Relaxed structures from a DFT study of the reaction C4H12NOSi* + H* → C4H13NOSi at a full inhibitor layer of bis(dimethylamino)dimethylsilane (bound by SiMe2(NMe2)2 + H* → SiC4H12N* + C2H7N; 2.0 per nm²) on amorphous TiO2 with 4.1 OH per nm²

They can include metastable forms and reference structures, such as a clean host or a free molecule. Learned potentials proposed many of the starting structures, and made any amorphous part.

A slab (C8H26N2O74Si2Ti36), relaxed in r2SCAN+rVV10 with the first 47 atoms held:
148
Lattice="13 0 0 -6.5 11.2583 0 0 0 30" pbc="T T F"
O 7.145 3.862 6
O -3.152 5.491 6.403
O 4.19 3.112 6.476
O 3.922 0.177 6.751
Ti 8.773 4.061 6.781
O -2.293 8.465 6.923
O 9.6 2.466 7.042
Ti 5.65 3.967 7.07
Ti -2.344 6.75 7.475
Ti 3.905 1.723 7.724
O 5.365 5.664 7.66
Ti -2.189 10.043 7.885
O -0.652 6.258 7.987
Ti 9.406 1.253 8.396
O 8.118 4.448 8.43
O 4.618 8.38 8.356
O 4.009 11.092 8.418
O 5.609 2.754 8.466
O 7.615 0.843 8.588
O 2.293 1.978 8.579
O -0.467 9.516 8.633
O -3.709 9.711 8.83
Ti 5.281 6.845 9.042
O 4.681 0.531 9.054
O -3.212 6.684 9.059
O 7.301 7.459 9.077
O 1.489 4.777 9.332
O 6.505 10.214 9.357
Ti 4.756 9.804 9.48
Ti 6.247 1.338 9.596
Ti 8.244 5.801 9.605
Ti 0.101 5.889 9.558
Ti -5.105 9.102 9.731
O 9.809 2.031 9.945
O 3.756 6.204 9.909
Ti 1.299 1.832 10.098
Ti 0.307 9.35 10.187
O 2.165 9.78 10.227
O -0.526 1.768 10.281
O 6.402 5.481 10.282
O 0.693 7.411 10.531
Ti 2.87 4.807 10.566
O -1.097 5.112 10.661
O 4.293 3.589 10.766
O 5.373 8.192 10.752
O -0.17 11.157 10.923
O 1.778 0.325 10.963
O 6.784 2.579 11.061
Ti 10.988 1.428 11.205
O 8.929 5.072 11.167
O 1.798 3.082 11.331
O -1.383 8.991 11.278
O 4.382 10.728 11.271
Ti 5.802 4.265 11.447
O -4.375 8.753 11.426
Ti -2.433 4.969 11.864
Ti 2.66 10.141 11.962
O 1.998 5.468 12.109
O 8.77 0.741 12.162
O 10.726 3.075 12.15
Ti 1.544 7.262 12.273
Ti -2.833 8.588 12.337
O 4.703 5.605 12.396
Ti 5.067 7.524 12.37
O 3.14 8.151 12.367
O 0.938 9.405 12.44
O -2.403 6.778 12.584
Ti -0.752 10.449 12.607
Ti 2.125 0.071 12.728
Ti 7.455 1.869 12.672
O -2.705 10.6 12.76
O 6.806 7.016 12.984
O 11.835 1.157 13.13
Ti 1.842 3.421 13.202
O 6.359 3.889 13.301
O 6.235 0.778 13.449
O 2.129 1.647 13.532
O 5.401 8.944 13.567
O -5.648 10.328 13.572
O -2.239 4.754 13.84
O 0.602 6.959 13.77
Ti -1.488 2.991 13.909
O 0.239 3.57 13.989
Ti 7.302 8.366 14.034
O -1.145 9.149 13.96
Ti 5.389 10.796 14.006
O 8.398 2.62 14.12
O -3.786 8.184 14.065
O 3.412 10.477 14.086
O 3.247 3.979 14.23
Ti 4.756 4.939 14.214
Ti -2.92 6.458 14.464
O 4.311 6.63 14.753
H 7.027 0.421 14.986
Ti 7.496 4.184 15.023
O 8.527 5.659 15.024
Ti -0.215 8.015 14.967
O 10.758 2.399 15.426
H 3.742 0.596 15.529
O 7.789 0.387 15.595
O -1.635 6.985 15.616
O 5.891 4.64 15.665
O 6.735 8.047 15.72
Ti 2.6 10.052 15.691
O 5.884 11.145 15.684
Ti 9.024 1.884 15.791
O 1.137 8.94 15.773
H 2.635 1.827 16.125
H -3.104 9.521 16.115
Ti 5.009 7.59 16.157
C 3.097 0.875 16.373
O 3.899 9.01 16.391
H 0.489 2.63 16.516
O 8.159 3.23 16.526
N -4.396 11.101 16.629
O 9.747 0.319 16.844
H 10.713 0.266 16.898
C -3.762 9.828 16.936
Si 0.46 0.178 16.959
H -4.501 9.041 17.075
H 3.745 1.019 17.25
C 0.272 1.981 17.367
H -0.749 2.205 17.684
O 5.034 6.726 17.703
H -3.151 9.902 17.848
H 7.962 5.283 17.877
H 8.838 6.817 17.911
H 0.949 2.253 18.181
H 6.525 9.29 18.153
H 6.119 3.886 18.251
C 6.347 10.351 18.343
C 8.349 6.057 18.537
H 5.275 10.473 18.521
H 4.462 4.031 18.819
C 5.496 4.305 19.042
Si 5.658 6.154 19.138
H 9.123 5.6 19.169
N 7.289 6.631 19.344
H 6.87 10.61 19.268
H -4.693 8.435 19.75
H 5.779 3.837 19.988
C 7.776 7.626 20.272
H 3.585 6.56 20.374
H 4.613 7.986 20.443
C 4.619 6.895 20.49
H 6.957 8.073 20.834
H 8.482 7.185 20.99
H 4.958 6.596 21.484
